Relaxed structures: P63/mmc Ti3Al(10-10) on P-3m1 MgI2(0001)

5 cells of Ti3Al(10-10) on 9 of MgI2(0001), with [1-21-6] along [5-4-10]; the film is strained by +1.6% and −0.2% in the plane and −0.5% along its normal. The learned potential PET-MAD placed the film on the substrate, for up to three pairs of terminations. DFT then relaxed up to 6 Å on each side of the interface, with the rest of the substrate held and the rest of the film rigid, and the same atoms of each slab alone.

The interface (30 Al, 54 I, 27 Mg and 90 Ti atoms), relaxed in r2SCAN+rVV10:
201
Lattice="-2.0777 10.7959 0 -12.466 0 0 0 0 46.08" pbc="T T F"
I -10.391 1.196 6.777
I -6.236 1.196 6.777
I -2.08 1.196 6.777
I -12.469 4.794 6.777
I -8.313 4.794 6.777
I -4.158 4.794 6.777
I -10.391 8.393 6.777
I -6.236 8.393 6.777
I -2.081 8.393 6.777
Mg -10.393 3.593 8.431
Mg -6.238 3.593 8.431
Mg -2.083 3.593 8.431
Mg -12.471 7.192 8.431
Mg -8.316 7.192 8.431
Mg -4.16 7.192 8.431
Mg -10.393 10.79 8.431
Mg -6.238 10.79 8.431
Mg -2.083 10.79 8.431
I -12.471 2.395 10.092
I -8.316 2.395 10.092
I -4.16 2.395 10.092
I -10.393 5.993 10.092
I -6.238 5.993 10.092
I -2.083 5.993 10.092
I -12.471 9.592 10.092
I -8.316 9.592 10.092
I -4.16 9.592 10.092
I -10.388 1.2 13.612
I -6.233 1.2 13.612
I -2.078 1.2 13.612
I -12.466 4.798 13.612
I -8.311 4.798 13.612
I -4.155 4.798 13.612
I -10.388 8.397 13.612
I -6.233 8.397 13.612
I -2.078 8.397 13.612
Mg -8.311 0 15.277
Mg -4.155 0 15.277
Mg 0 0 15.277
Mg -10.388 3.599 15.277
Mg -6.233 3.599 15.277
Mg -2.078 3.599 15.277
Mg -12.466 7.197 15.277
Mg -8.311 7.197 15.277
Mg -4.155 7.197 15.277
I -12.466 2.399 16.943
I -8.311 2.399 16.943
I -4.155 2.399 16.943
I -10.388 5.998 16.943
I -6.233 5.998 16.943
I -2.078 5.998 16.943
I -12.466 9.596 16.943
I -8.311 9.596 16.943
I -4.155 9.596 16.943
I -2.072 1.213 20.328
I -12.444 4.832 20.304
I -10.408 8.423 20.343
I -2.085 8.357 20.348
I -10.367 1.195 20.402
I -6.293 1.218 20.372
I -4.208 4.777 20.363
I -6.227 8.408 20.392
I -8.291 4.813 20.454
Mg -4.19 0.049 21.995
Mg -0.015 0.004 21.966
Mg -2.086 3.595 21.967
Mg -10.431 3.652 21.98
Mg -12.459 7.155 22.016
Mg -4.134 7.198 22.015
Mg -8.347 7.286 22.014
Mg -6.199 3.565 22.072
Mg -10.371 10.74 22.062
I -12.421 2.512 23.692
I -2.13 5.907 23.696
I -12.551 9.514 23.707
I -4.13 9.684 23.702
I -8.339 2.331 23.778
I -4.181 2.35 23.771
I -6.198 6.01 23.771
I -10.303 6.098 23.802
I -8.285 9.616 23.792
Ti -4.184 0.372 26.436
Ti -10.561 7.851 26.437
Ti -6.841 1.446 26.468
Ti -9.568 2.486 26.506
Ti -12.212 3.51 26.464
Ti -2.518 4.746 26.455
Ti -5.176 5.754 26.513
Ti -7.906 6.792 26.465
Ti -13.31 9.042 26.496
Ti -3.496 10.001 26.502
Al -1.975 1.961 27.136
Al -12.758 6.274 27.145
Al -7.366 4.122 27.166
Al -5.727 8.445 27.154
Ti -8.411 9.516 27.244
Al -11.088 10.588 27.156
Ti -11.74 0.881 27.278
Ti -4.643 3.037 27.259
Ti -10.085 5.193 27.273
Ti -2.989 7.356 27.274
Al -5.5 0.881 28.828
Ti -8.189 1.958 28.795
Ti -1.137 4.121 28.78
Al -3.833 5.201 28.85
Ti -6.553 6.285 28.8
Al -9.239 7.358 28.831
Ti -11.923 8.431 28.782
Ti -4.895 10.604 28.78
Al -10.903 3.036 28.853
Al -2.173 9.516 28.861
Ti -10.414 0.356 29.621
Ti -0.589 1.395 29.629
Ti -3.351 2.528 29.634
Ti -5.978 3.566 29.618
Ti -8.758 4.673 29.624
Ti -11.387 5.708 29.636
Ti -1.685 6.843 29.631
Ti -4.323 7.884 29.619
Ti -7.099 9.002 29.628
Ti -9.718 10.033 29.63
Ti -4.178 0.362 31.332
Ti -6.821 1.398 31.333
Ti -9.58 2.522 31.332
Ti -12.223 3.557 31.333
Ti -2.516 4.681 31.332
Ti -5.159 5.716 31.333
Ti -7.918 6.84 31.332
Ti -10.561 7.875 31.333
Ti -13.32 8.999 31.332
Ti -3.497 10.034 31.333
Al -11.733 0.878 32.124
Ti -1.968 1.96 32.141
Al -4.669 3.037 32.124
Ti -7.37 4.119 32.141
Al -10.071 5.196 32.124
Ti -12.771 6.278 32.141
Al -3.007 7.356 32.124
Ti -5.707 8.437 32.141
Al -8.409 9.515 32.124
Ti -11.109 10.596 32.141
Ti -5.5 0.879 33.762
Al -8.198 1.96 33.778
Ti -10.902 3.038 33.762
Al -1.134 4.119 33.778
Ti -3.838 5.197 33.762
Al -6.536 6.278 33.778
Ti -9.239 7.357 33.762
Al -11.938 8.437 33.778
Ti -2.175 9.516 33.762
Al -4.874 10.597 33.778
Ti -10.355 0.317 34.569
Ti -0.647 1.442 34.57
Ti -3.291 2.476 34.569
Ti -6.049 3.602 34.57
Ti -8.693 4.635 34.569
Ti -11.451 5.761 34.57
Ti -1.629 6.794 34.569
Ti -4.387 7.92 34.57
Ti -7.031 8.954 34.569
Ti -9.789 10.079 34.57
Ti -4.122 0.324 36.282
Ti -6.873 1.44 36.282
Ti -9.524 2.483 36.282
Ti -12.274 3.599 36.282
Ti -2.46 4.643 36.282
Ti -5.21 5.758 36.282
Ti -7.862 6.802 36.282
Ti -10.612 7.917 36.282
Ti -13.264 8.961 36.282
Ti -3.548 10.076 36.282
Al -1.968 1.96 37.023
Al -7.37 4.119 37.023
Al -12.772 6.279 37.023
Al -5.708 8.438 37.023
Al -11.11 10.597 37.023
Ti -11.73 0.884 37.096
Ti -4.666 3.043 37.096
Ti -10.068 5.202 37.096
Ti -3.004 7.361 37.096
Ti -8.406 9.52 37.096
Ti -8.201 1.959 38.654
Ti -1.137 4.118 38.654
Ti -6.538 6.277 38.654
Ti -11.94 8.436 38.654
Ti -4.876 10.596 38.654
Al -5.499 0.883 38.754
Al -10.901 3.042 38.754
Al -3.837 5.201 38.754
Al -9.239 7.361 38.754
Al -2.175 9.52 38.754
Ti -10.322 0.324 39.389
Ti -0.675 1.442 39.386
Ti -3.258 2.483 39.389
Ti -6.077 3.601 39.386
Ti -8.66 4.642 39.389
Ti -11.479 5.76 39.386
Ti -1.596 6.801 39.389
Ti -4.415 7.919 39.386
Ti -6.998 8.96 39.389
Ti -9.817 10.078 39.386

The strained slab of P63/mmc Ti3Al(10-10) alone (30 Al and 90 Ti atoms), relaxed in r2SCAN+rVV10:
120
Lattice="-2.0777 10.7959 0 -12.466 0 0 0 0 25.92" pbc="T T F"
Ti -4.223 0.372 6.495
Ti -6.789 1.391 6.497
Ti -9.624 2.531 6.495
Ti -12.191 3.55 6.497
Ti -2.56 4.69 6.495
Ti -5.128 5.71 6.497
Ti -7.962 6.849 6.495
Ti -10.529 7.869 6.496
Ti -13.364 9.009 6.495
Ti -3.465 10.028 6.497
Al -1.974 1.961 7.131
Al -7.376 4.12 7.131
Al -12.778 6.28 7.131
Al -5.713 8.439 7.131
Al -11.115 10.598 7.131
Ti -11.739 0.881 7.281
Ti -4.675 3.041 7.281
Ti -10.077 5.2 7.281
Ti -3.012 7.359 7.281
Ti -8.414 9.518 7.281
Ti -8.206 1.962 8.785
Ti -1.142 4.121 8.785
Ti -6.544 6.281 8.785
Ti -11.946 8.439 8.785
Ti -4.882 10.599 8.785
Al -5.506 0.882 8.865
Al -10.907 3.041 8.865
Al -3.843 5.2 8.865
Al -9.245 7.359 8.865
Al -2.181 9.518 8.865
Ti -10.424 0.362 9.637
Ti -0.588 1.4 9.637
Ti -3.36 2.521 9.637
Ti -5.989 3.56 9.637
Ti -8.762 4.681 9.637
Ti -11.391 5.719 9.637
Ti -1.698 6.84 9.637
Ti -4.327 7.878 9.637
Ti -7.1 8.999 9.637
Ti -9.729 10.037 9.637
Ti -4.184 0.362 11.341
Ti -6.828 1.398 11.342
Ti -9.586 2.522 11.341
Ti -12.23 3.557 11.342
Ti -2.522 4.681 11.341
Ti -5.165 5.716 11.342
Ti -7.924 6.84 11.341
Ti -10.567 7.875 11.342
Ti -13.326 8.999 11.341
Ti -3.503 10.034 11.342
Al -11.739 0.878 12.134
Ti -1.974 1.96 12.15
Al -4.676 3.037 12.134
Ti -7.376 4.119 12.15
Al -10.077 5.196 12.134
Ti -12.778 6.278 12.15
Al -3.013 7.356 12.134
Ti -5.714 8.437 12.15
Al -8.415 9.515 12.134
Ti -11.116 10.596 12.15
Ti -5.506 0.879 13.771
Al -8.205 1.96 13.787
Ti -10.908 3.038 13.771
Al -1.141 4.119 13.787
Ti -3.844 5.197 13.771
Al -6.543 6.278 13.787
Ti -9.246 7.357 13.771
Al -11.944 8.437 13.787
Ti -2.182 9.516 13.771
Al -4.88 10.597 13.787
Ti -10.361 0.317 14.579
Ti -0.653 1.442 14.579
Ti -3.297 2.476 14.579
Ti -6.056 3.602 14.579
Ti -8.699 4.635 14.579
Ti -11.457 5.761 14.579
Ti -1.635 6.794 14.579
Ti -4.393 7.92 14.579
Ti -7.037 8.954 14.579
Ti -9.795 10.079 14.579
Ti -4.129 0.324 16.291
Ti -6.879 1.44 16.291
Ti -9.531 2.483 16.291
Ti -12.281 3.599 16.291
Ti -2.466 4.643 16.291
Ti -5.217 5.758 16.291
Ti -7.869 6.802 16.291
Ti -10.619 7.917 16.291
Ti -13.27 8.961 16.291
Ti -3.554 10.076 16.291
Al -1.974 1.96 17.032
Al -7.376 4.119 17.032
Al -12.778 6.279 17.032
Al -5.714 8.438 17.032
Al -11.116 10.597 17.032
Ti -11.737 0.884 17.106
Ti -4.673 3.043 17.106
Ti -10.074 5.202 17.106
Ti -3.01 7.361 17.106
Ti -8.412 9.52 17.106
Ti -8.207 1.959 18.663
Ti -1.143 4.118 18.663
Ti -6.545 6.277 18.663
Ti -11.947 8.436 18.663
Ti -4.883 10.596 18.663
Al -5.505 0.883 18.763
Al -10.907 3.042 18.763
Al -3.843 5.201 18.763
Al -9.245 7.361 18.763
Al -2.181 9.52 18.763
Ti -10.328 0.324 19.398
Ti -0.681 1.442 19.395
Ti -3.264 2.483 19.398
Ti -6.083 3.601 19.395
Ti -8.666 4.642 19.398
Ti -11.485 5.76 19.395
Ti -1.602 6.801 19.398
Ti -4.421 7.919 19.395
Ti -7.004 8.96 19.398
Ti -9.823 10.078 19.395

The interface (30 Al, 54 I, 27 Mg and 90 Ti atoms), relaxed in r2SCAN+rVV10:
201
Lattice="-2.0777 10.7959 0 -12.466 0 0 0 0 48" pbc="T T F"
I -10.391 1.196 7.443
I -6.236 1.196 7.443
I -2.08 1.196 7.443
I -12.469 4.794 7.443
I -8.313 4.794 7.443
I -4.158 4.794 7.443
I -10.391 8.393 7.443
I -6.236 8.393 7.443
I -2.081 8.393 7.443
Mg -10.393 3.593 9.097
Mg -6.238 3.593 9.097
Mg -2.083 3.593 9.097
Mg -12.471 7.192 9.097
Mg -8.316 7.192 9.097
Mg -4.16 7.192 9.097
Mg -10.393 10.79 9.097
Mg -6.238 10.79 9.097
Mg -2.083 10.79 9.097
I -12.471 2.395 10.758
I -8.316 2.395 10.758
I -4.16 2.395 10.758
I -10.393 5.993 10.758
I -6.238 5.993 10.758
I -2.083 5.993 10.758
I -12.471 9.592 10.758
I -8.316 9.592 10.758
I -4.16 9.592 10.758
I -10.388 1.2 14.278
I -6.233 1.2 14.278
I -2.078 1.2 14.278
I -12.466 4.798 14.278
I -8.311 4.798 14.278
I -4.155 4.798 14.278
I -10.388 8.397 14.278
I -6.233 8.397 14.278
I -2.078 8.397 14.278
Mg -8.311 0 15.944
Mg -4.155 0 15.944
Mg 0 0 15.944
Mg -10.388 3.599 15.944
Mg -6.233 3.599 15.944
Mg -2.078 3.599 15.944
Mg -12.466 7.197 15.944
Mg -8.311 7.197 15.944
Mg -4.155 7.197 15.944
I -12.466 2.399 17.609
I -8.311 2.399 17.609
I -4.155 2.399 17.609
I -10.388 5.998 17.609
I -6.233 5.998 17.609
I -2.078 5.998 17.609
I -12.466 9.596 17.609
I -8.311 9.596 17.609
I -4.155 9.596 17.609
I -2 1.206 20.995
I -6.196 1.264 21.02
I -12.408 4.819 20.977
I -10.347 8.433 20.994
I -10.315 1.196 21.136
I -8.21 4.802 21.089
I -4.114 4.886 21.105
I -6.127 8.401 21.059
I -2.035 8.433 21.187
Mg -4.104 0.061 22.641
Mg -1.992 3.616 22.645
Mg -10.358 3.656 22.702
Mg -12.347 7.174 22.7
Mg -8.274 7.264 22.668
Mg -10.269 10.78 22.722
Mg -12.44 0.069 22.781
Mg -6.137 3.604 22.755
Mg -4.101 7.237 22.837
I -4.035 2.446 24.325
I -10.301 6.016 24.309
I -8.203 9.64 24.294
I -12.415 2.458 24.362
I -1.92 5.97 24.429
I -8.225 2.423 24.454
I -6.2 6.087 24.484
I -12.328 9.566 24.463
I -4.143 9.73 24.472
Ti -2.687 0.155 27.416
Ti -8.154 2.405 27.421
Ti -1.128 4.616 27.423
Ti -6.47 6.657 27.428
Ti -11.911 8.946 27.419
Al -5.472 1.308 27.61
Al -10.818 3.492 27.616
Al -3.804 5.632 27.63
Al -9.178 7.799 27.612
Al -2.105 9.963 27.633
Ti -0.588 1.848 28.33
Ti -3.238 2.952 28.333
Ti -11.389 6.173 28.341
Ti -6.975 9.428 28.346
Ti -10.295 0.805 28.374
Ti -5.991 3.998 28.373
Ti -8.634 5.113 28.365
Ti -1.572 7.281 28.353
Ti -4.325 8.316 28.359
Ti -9.728 10.487 28.36
Ti -4.088 0.797 30.026
Ti -12.196 4.01 30.025
Ti -2.428 5.11 30.03
Ti -7.823 7.274 30.046
Ti -10.539 8.329 30.04
Ti -13.224 9.424 30.049
Ti -3.47 10.495 30.034
Ti -6.801 1.855 30.053
Ti -9.484 2.951 30.055
Ti -5.138 6.178 30.054
Al -11.679 1.325 30.787
Al -4.607 3.482 30.788
Al -10.015 5.643 30.789
Al -2.948 7.802 30.789
Al -8.349 9.961 30.789
Ti -8.975 0.243 30.868
Ti -1.91 2.406 30.854
Ti -7.31 4.566 30.869
Ti -12.713 6.716 30.859
Ti -5.65 8.889 30.861
Al -2.738 0.245 32.473
Ti -5.441 1.324 32.458
Al -8.14 2.404 32.473
Ti -10.843 3.483 32.458
Al -1.076 4.564 32.473
Ti -3.779 5.642 32.458
Al -6.478 6.723 32.473
Ti -9.181 7.801 32.458
Al -11.88 8.882 32.473
Ti -2.117 9.96 32.458
Ti -10.297 0.761 33.265
Ti -0.589 1.887 33.266
Ti -3.233 2.92 33.265
Ti -5.991 4.046 33.266
Ti -8.634 5.08 33.265
Ti -11.393 6.205 33.266
Ti -1.57 7.239 33.265
Ti -4.329 8.364 33.266
Ti -6.972 9.398 33.265
Ti -9.731 10.524 33.266
Ti -4.062 0.763 34.973
Ti -6.821 1.887 34.973
Ti -9.464 2.922 34.973
Ti -12.222 4.046 34.973
Ti -2.4 5.081 34.973
Ti -5.158 6.205 34.973
Ti -7.802 7.24 34.973
Ti -10.56 8.364 34.973
Ti -13.204 9.399 34.973
Ti -3.496 10.523 34.973
Al -8.974 0.243 35.765
Ti -11.674 1.325 35.781
Al -1.91 2.402 35.765
Ti -4.61 3.484 35.781
Al -7.312 4.561 35.765
Ti -10.012 5.643 35.781
Al -12.714 6.72 35.765
Ti -2.948 7.802 35.781
Al -5.65 8.88 35.765
Ti -8.35 9.961 35.781
Ti -2.739 0.244 37.405
Al -5.441 1.325 37.4
Ti -8.141 2.404 37.405
Al -10.843 3.485 37.4
Ti -1.077 4.563 37.405
Al -3.779 5.644 37.4
Ti -6.479 6.722 37.405
Al -9.181 7.803 37.4
Ti -11.881 8.881 37.405
Al -2.117 9.962 37.4
Ti -10.335 0.799 38.21
Ti -0.551 1.852 38.213
Ti -3.271 2.959 38.21
Ti -5.954 4.011 38.213
Ti -8.673 5.118 38.21
Ti -11.355 6.171 38.213
Ti -1.609 7.277 38.21
Ti -4.291 8.33 38.213
Ti -7.01 9.436 38.21
Ti -9.693 10.489 38.213
Ti -4.109 0.812 39.859
Ti -6.748 1.841 39.862
Ti -9.51 2.971 39.859
Ti -12.149 4 39.862
Ti -2.446 5.13 39.859
Ti -5.085 6.159 39.862
Ti -7.848 7.29 39.859
Ti -10.487 8.318 39.862
Ti -13.25 9.449 39.859
Ti -3.423 10.478 39.862
Ti -8.972 0.249 40.659
Al -11.67 1.33 40.666
Ti -1.908 2.408 40.659
Al -4.606 3.49 40.666
Ti -7.31 4.567 40.659
Al -10.008 5.649 40.666
Ti -12.712 6.726 40.659
Al -2.944 7.808 40.666
Ti -5.648 8.886 40.659
Al -8.346 9.967 40.666

The strained slab of P63/mmc Ti3Al(10-10) alone (30 Al and 90 Ti atoms), relaxed in r2SCAN+rVV10:
120
Lattice="-2.0777 10.7959 0 -12.466 0 0 0 0 26.88" pbc="T T F"
Ti -2.719 0.259 6.848
Ti -8.121 2.418 6.848
Ti -1.057 4.578 6.848
Ti -6.459 6.737 6.848
Ti -11.861 8.896 6.848
Al -5.421 1.34 6.888
Al -10.823 3.499 6.888
Al -3.759 5.658 6.888
Al -9.161 7.817 6.888
Al -2.097 9.976 6.888
Ti -10.296 0.817 7.678
Ti -0.544 1.862 7.676
Ti -3.231 2.976 7.678
Ti -5.946 4.021 7.676
Ti -8.633 5.135 7.678
Ti -11.348 6.181 7.676
Ti -1.569 7.294 7.678
Ti -4.284 8.34 7.676
Ti -6.971 9.454 7.678
Ti -9.686 10.499 7.676
Ti -4.08 0.816 9.365
Ti -6.762 1.864 9.364
Ti -9.482 2.975 9.365
Ti -12.164 4.023 9.364
Ti -2.418 5.135 9.365
Ti -5.1 6.182 9.364
Ti -7.82 7.294 9.365
Ti -10.502 8.341 9.364
Ti -13.222 9.453 9.365
Ti -3.438 10.501 9.364
Al -11.654 1.34 10.119
Al -4.59 3.499 10.119
Al -9.992 5.658 10.119
Al -2.928 7.817 10.119
Al -8.33 9.977 10.119
Ti -8.954 0.261 10.173
Ti -1.89 2.42 10.173
Ti -7.291 4.579 10.173
Ti -12.693 6.738 10.173
Ti -5.629 8.898 10.173
Al -2.718 0.261 11.795
Ti -5.421 1.339 11.779
Al -8.12 2.42 11.795
Ti -10.823 3.498 11.779
Al -1.056 4.579 11.795
Ti -3.759 5.658 11.779
Al -6.458 6.739 11.795
Ti -9.161 7.817 11.779
Al -11.86 8.898 11.795
Ti -2.097 9.976 11.779
Ti -10.277 0.777 12.587
Ti -0.569 1.903 12.588
Ti -3.213 2.936 12.587
Ti -5.971 4.062 12.588
Ti -8.614 5.095 12.587
Ti -11.373 6.221 12.588
Ti -1.55 7.255 12.587
Ti -4.309 8.38 12.588
Ti -6.952 9.414 12.587
Ti -9.711 10.539 12.588
Ti -4.042 0.778 14.295
Ti -6.801 1.902 14.294
Ti -9.444 2.938 14.295
Ti -12.202 4.061 14.294
Ti -2.38 5.097 14.295
Ti -5.138 6.221 14.294
Ti -7.782 7.256 14.295
Ti -10.54 8.38 14.294
Ti -13.184 9.415 14.295
Ti -3.476 10.539 14.294
Al -8.954 0.259 15.087
Ti -11.654 1.34 15.103
Al -1.89 2.418 15.087
Ti -4.59 3.499 15.103
Al -7.292 4.577 15.087
Ti -9.992 5.659 15.103
Al -12.694 6.736 15.087
Ti -2.928 7.818 15.103
Al -5.63 8.895 15.087
Ti -8.33 9.977 15.103
Ti -2.719 0.26 16.727
Al -5.421 1.341 16.722
Ti -8.121 2.419 16.727
Al -10.823 3.5 16.722
Ti -1.057 4.579 16.727
Al -3.759 5.66 16.722
Ti -6.459 6.738 16.727
Al -9.161 7.819 16.722
Ti -11.861 8.897 16.727
Al -2.097 9.978 16.722
Ti -10.315 0.815 17.532
Ti -0.531 1.868 17.535
Ti -3.251 2.974 17.532
Ti -5.934 4.027 17.535
Ti -8.653 5.133 17.532
Ti -11.335 6.186 17.535
Ti -1.589 7.293 17.532
Ti -4.271 8.345 17.535
Ti -6.99 9.452 17.532
Ti -9.673 10.505 17.535
Ti -4.088 0.828 19.181
Ti -6.728 1.857 19.184
Ti -9.49 2.987 19.181
Ti -12.13 4.016 19.184
Ti -2.426 5.146 19.181
Ti -5.065 6.175 19.184
Ti -7.828 7.305 19.181
Ti -10.467 8.334 19.184
Ti -13.23 9.464 19.181
Ti -3.403 10.493 19.184
Ti -8.952 0.265 19.981
Al -11.65 1.346 19.987
Ti -1.888 2.424 19.981
Al -4.586 3.505 19.987
Ti -7.29 4.583 19.981
Al -9.988 5.664 19.987
Ti -12.692 6.742 19.981
Al -2.924 7.823 19.987
Ti -5.628 8.901 19.981
Al -8.326 9.983 19.987
